Relaxed surfaces of YSc4O6 (Cmcm)

Miller indices refer to the conventional cell with roughly a = 3.1 Å, b = 10.2 Å, c = 15.6 Å. A slab's termination, or an adsorbate's site, needn't be the most stable one. Unless it was free, the lattice is the bulk crystal's, which may come from another functional.

A (130) slab (60 O, 40 Sc and 10 Y atoms), relaxed in r2SCAN:
110
Lattice="6.9747 0 0 0 15.6555 0 0 0 27.156" pbc="T T F"
O 6.111 3.914 7.64
Y 3.905 3.914 7.833
O 2.043 2.552 8.231
O 2.043 5.276 8.231
Sc 6.907 2.166 8.375
Sc 6.907 5.662 8.375
O 4.85 1.382 8.605
O 4.85 6.446 8.605
O 0.603 0.074 8.934
Sc 2.724 0.704 8.874
Sc 2.724 7.124 8.874
O 0.603 7.753 8.934
Sc 5.506 8.437 9.148
Sc 5.506 15.046 9.148
O 3.506 9.123 9.31
O 3.506 14.361 9.31
Sc 1.433 9.807 9.601
Sc 1.433 13.676 9.601
O 6.244 10.262 9.821
O 6.244 13.221 9.821
Y 4.551 11.742 9.934
O 4.123 3.914 9.951
Y 1.863 3.914 10.147
O 2.237 11.742 10.055
O 6.915 2.562 10.436
O 6.915 5.266 10.436
Sc 4.818 2.053 10.668
Sc 4.818 5.774 10.668
O 2.741 1.501 10.849
O 2.741 6.327 10.849
Sc 0.735 0.629 11.102
Sc 0.735 7.198 11.102
O 5.545 0.014 11.243
O 5.545 7.814 11.243
Sc 3.382 8.459 11.434
Sc 3.382 15.024 11.434
O 1.384 9.336 11.663
O 1.384 14.147 11.663
Sc 6.29 9.875 11.906
Sc 6.29 13.608 11.906
O 4.184 10.372 12.027
O 4.184 13.111 12.027
Y 2.307 11.742 12.339
O 2.019 3.914 12.374
Y 6.734 3.914 12.437
O 0.045 11.742 12.491
O 4.832 2.557 12.799
O 4.832 5.271 12.799
Sc 2.72 2.03 12.954
Sc 2.72 5.798 12.954
O 0.635 1.461 13.169
O 0.635 6.367 13.169
Sc 5.582 0.649 13.45
Sc 5.582 7.179 13.45
O 3.461 0 13.578
O 3.461 7.828 13.578
Sc 1.341 8.476 13.706
Sc 1.341 15.007 13.706
O 6.288 9.289 13.987
O 6.288 14.194 13.987
Sc 4.203 9.858 14.202
Sc 4.203 13.626 14.202
O 2.09 10.385 14.357
O 2.09 13.099 14.357
O 6.878 3.914 14.665
Y 0.189 11.742 14.719
Y 4.616 3.914 14.817
O 4.903 11.742 14.782
O 2.739 2.545 15.129
O 2.739 5.283 15.129
Sc 0.633 2.047 15.25
Sc 0.633 5.78 15.25
O 5.538 1.508 15.493
O 5.538 6.319 15.493
Sc 3.541 0.631 15.722
Sc 3.541 7.197 15.722
O 1.378 7.842 15.914
O 1.378 15.641 15.914
Sc 6.187 8.457 16.054
Sc 6.187 15.026 16.054
O 4.182 9.329 16.307
O 4.182 14.154 16.307
Sc 2.105 9.881 16.488
Sc 2.105 13.602 16.488
O 0.007 10.39 16.72
O 0.007 13.094 16.72
Y 5.06 11.742 17.009
O 4.685 3.914 17.101
Y 2.371 3.914 17.223
O 2.8 11.742 17.205
O 0.679 2.434 17.335
O 0.679 5.393 17.335
Sc 5.49 1.98 17.555
Sc 5.49 5.848 17.555
O 3.417 1.295 17.846
O 3.417 6.533 17.846
Sc 1.416 0.61 18.008
Sc 1.416 7.218 18.008
O 6.319 7.902 18.222
O 6.319 15.581 18.222
Sc 4.199 8.531 18.282
Sc 4.199 14.952 18.282
O 2.072 9.209 18.551
O 2.072 14.274 18.551
Sc 0.016 9.994 18.781
Sc 0.016 13.489 18.781
O 4.879 10.379 18.925
O 4.879 13.104 18.925
Y 3.017 11.742 19.323
O 0.812 11.742 19.516

A (001) slab (24 O, 16 Sc and 4 Y atoms), relaxed in r2SCAN:
44
Lattice="3.123 0 0 0 10.3346 0 0 0 30.9555" pbc="T T F"
Y 0 8.812 7.621
O 1.562 7.352 7.651
O 1.562 9.99 8.814
O 0 4.915 9.122
Sc 1.562 6.156 9.209
Sc 0 0.936 9.678
O 0 7.459 10.232
O 1.562 2.372 10.251
Sc 0 3.747 10.741
Sc 1.562 8.968 10.864
O 1.562 5.109 11.583
O 0 10.292 11.615
Sc 1.562 1.348 12.224
Sc 0 6.578 12.187
O 0 2.818 12.832
O 1.562 7.885 12.94
Sc 1.562 4.091 13.637
Sc 0 9.316 13.571
O 0 5.555 14.045
O 1.562 0.452 14.172
Y 1.562 6.697 15.398
O 1.562 3.166 15.467
O 0 8.333 15.488
Y 0 1.53 15.558
O 0 5.62 16.784
O 1.562 0.387 16.911
Sc 0 9.258 17.318
Sc 1.562 4.149 17.385
O 0 2.718 18.015
O 1.562 7.985 18.124
Sc 0 6.516 18.732
Sc 1.562 1.41 18.769
O 1.562 5.125 19.34
O 0 10.276 19.372
Sc 0 3.8 20.091
Sc 1.562 8.914 20.214
O 1.562 2.292 20.724
O 0 7.54 20.704
Sc 1.562 6.103 21.277
Sc 0 0.988 21.746
O 1.562 10.082 21.834
O 0 4.823 22.141
O 0 2.185 23.305
Y 1.562 3.645 23.335

A (025) slab (48 O, 32 Sc and 8 Y atoms), relaxed in r2SCAN with the first 35 atoms held:
88
Lattice="3.123 0 0 1.5615 30.2096 0 0 0 26.0102" pbc="T T F"
Sc 3.123 13.417 11.247
Y 3.123 10.212 11.499
O 1.562 14.914 11.461
Sc 3.123 16.454 11.456
Sc 1.562 1.646 11.636
Sc 1.562 29.027 11.553
Sc 3.123 4.225 11.696
O 1.562 18.04 11.666
Sc 1.562 7.053 11.778
Y 3.123 25.868 11.833
Sc 3.123 19.626 11.875
O 1.562 21.166 11.87
Sc 3.123 22.663 12.084
O 1.562 24.177 12.405
O 1.562 27.251 12.671
O 3.123 30.012 12.746
O 3.123 2.353 13.003
O 1.562 5.145 13.004
O 3.123 7.936 13.006
O 1.562 10.487 13.263
O 3.123 13.248 13.338
O 3.123 16.322 13.604
Sc 1.562 17.836 13.925
O 3.123 19.333 14.139
Sc 1.562 20.873 14.134
Sc 1.562 3.237 14.231
Y 1.562 14.631 14.176
Sc 3.123 6.065 14.313
O 3.123 22.459 14.343
Sc 1.562 8.644 14.373
Y 3.123 0.078 14.51
Sc 3.123 11.472 14.456
O 3.123 25.585 14.548
Sc 1.562 24.045 14.553
Sc 1.562 27.082 14.762
O 1.562 1.768 8.132
O 3.123 4.618 8.084
O 1.562 29.161 8.062
O 3.123 7.681 8.227
Sc 1.562 9.06 8.614
O 3.123 10.57 8.75
Sc 3.123 2.811 8.813
Y 1.562 5.964 8.759
Sc 1.562 12.08 8.803
Sc 3.123 24.522 8.831
Sc 1.562 27.299 8.829
Sc 3.123 30.108 8.817
O 3.123 13.585 9.054
Sc 1.562 15.172 9.214
O 3.123 16.688 9.15
Y 1.562 21.387 9.445
Sc 1.562 18.136 9.514
O 3.123 19.682 9.549
O 3.123 22.907 10.048
O 1.562 25.621 10.102
O 3.123 28.27 10.306
O 3.123 0.669 10.372
O 1.562 3.413 10.37
O 3.123 6.098 10.58
O 1.562 8.844 10.617
O 1.562 11.903 10.883
O 3.123 28.598 15.123
O 1.562 1.442 15.389
O 3.123 4.191 15.43
O 1.562 6.876 15.635
O 3.123 9.616 15.625
O 1.562 12.23 15.735
O 3.123 14.89 15.885
O 1.562 17.625 15.937
O 1.562 20.779 16.446
Sc 3.123 22.353 16.497
Y 3.123 19.063 16.626
Sc 3.123 25.318 16.798
O 1.562 23.797 16.857
O 1.562 26.91 16.954
Sc 3.123 7.474 17.197
Sc 1.562 10.388 17.186
Sc 3.123 13.231 17.247
Sc 1.562 15.976 17.215
Sc 3.123 28.416 17.205
Y 1.562 4.321 17.251
O 1.562 29.926 17.251
Sc 1.562 1.225 17.395
O 3.123 2.604 17.781
O 3.123 5.666 17.925
O 1.562 8.514 17.872
O 3.123 11.32 17.94
O 1.562 14.148 18.058

A (013) slab (60 O, 40 Sc and 10 Y atoms), relaxed in r2SCAN:
110
Lattice="3.123 0 0 0 34.7322 0 0 0 26.8068" pbc="T T F"
Sc 1.562 2.598 7.592
Sc 0 5.404 7.629
O 1.562 20.686 8.524
O 1.562 17.616 8.558
O 1.562 29.65 8.711
O 1.562 32.638 8.693
Y 0 34.386 8.689
O 0 3.817 8.808
O 1.562 11.924 8.824
O 0 14.768 8.759
Sc 0 25.078 8.834
Sc 0 22.078 8.862
O 1.562 23.585 8.882
Sc 0 31.149 8.943
O 1.562 6.267 8.961
O 0 9.068 8.955
O 1.562 26.574 8.958
Sc 0 28.154 8.963
O 1.562 1.312 9.12
Y 0 19.016 9.143
Sc 1.562 15.856 9.376
Sc 0 12.92 9.517
Sc 1.562 10.075 9.672
Sc 0 7.329 10.015
Y 1.562 4.251 10.483
O 0 16.523 10.922
O 1.562 19.276 10.934
O 0 22.017 10.877
O 0 25.068 10.925
O 1.562 13.779 11.031
Sc 1.562 29.608 11.012
Sc 1.562 32.797 10.982
Sc 1.562 1.132 11.142
O 0 11.141 11.054
O 0 31.221 11.145
O 0 34.357 11.116
O 1.562 8.428 11.154
Sc 1.562 26.614 11.165
O 0 28.068 11.263
O 0 2.674 11.375
O 0 5.652 11.357
Y 1.562 23.438 11.665
Sc 0 20.263 12.13
Sc 0 14.805 12.214
Sc 1.562 17.534 12.177
Sc 1.562 11.943 12.312
Y 0 8.801 12.866
O 1.562 29.708 13.197
O 1.562 21.286 13.329
O 1.562 26.599 13.293
O 1.562 32.716 13.267
Sc 0 34.225 13.313
O 1.562 1.084 13.403
Sc 0 5.684 13.426
O 0 13.04 13.396
O 0 18.45 13.403
O 0 23.861 13.411
Sc 0 31.217 13.381
Sc 0 2.675 13.493
O 1.562 4.184 13.54
O 1.562 10.302 13.514
O 1.562 15.615 13.478
O 1.562 7.193 13.61
Y 0 28.099 13.941
Sc 1.562 24.957 14.494
Sc 1.562 19.367 14.63
Sc 0 22.095 14.593
Sc 0 16.638 14.676
Y 1.562 13.463 15.141
O 0 31.248 15.45
O 0 34.227 15.432
O 0 8.833 15.544
Sc 1.562 10.287 15.641
Sc 1.562 1.037 15.665
O 0 2.543 15.691
O 0 5.679 15.661
O 1.562 28.473 15.653
Sc 1.562 4.103 15.825
Sc 1.562 7.292 15.795
O 1.562 23.122 15.776
O 0 25.76 15.753
O 0 11.833 15.881
O 0 14.884 15.93
O 1.562 17.625 15.872
O 0 20.378 15.885
Y 1.562 32.649 16.324
Sc 0 29.571 16.791
Sc 1.562 26.826 17.135
Sc 0 23.981 17.29
Sc 1.562 21.044 17.431
O 1.562 0.857 17.687
Y 0 17.884 17.664
Sc 0 8.747 17.844
O 1.562 10.327 17.848
O 1.562 30.633 17.845
Sc 0 5.752 17.864
O 1.562 13.316 17.924
Sc 0 14.823 17.945
O 0 27.833 17.852
Sc 0 11.823 17.973
O 0 22.132 18.047
O 1.562 24.977 17.983
O 0 33.083 17.999
Y 0 2.515 18.118
O 1.562 4.262 18.113
O 1.562 7.251 18.096
O 1.562 19.284 18.249
O 1.562 16.215 18.283
Sc 0 31.497 19.178
Sc 1.562 34.302 19.215
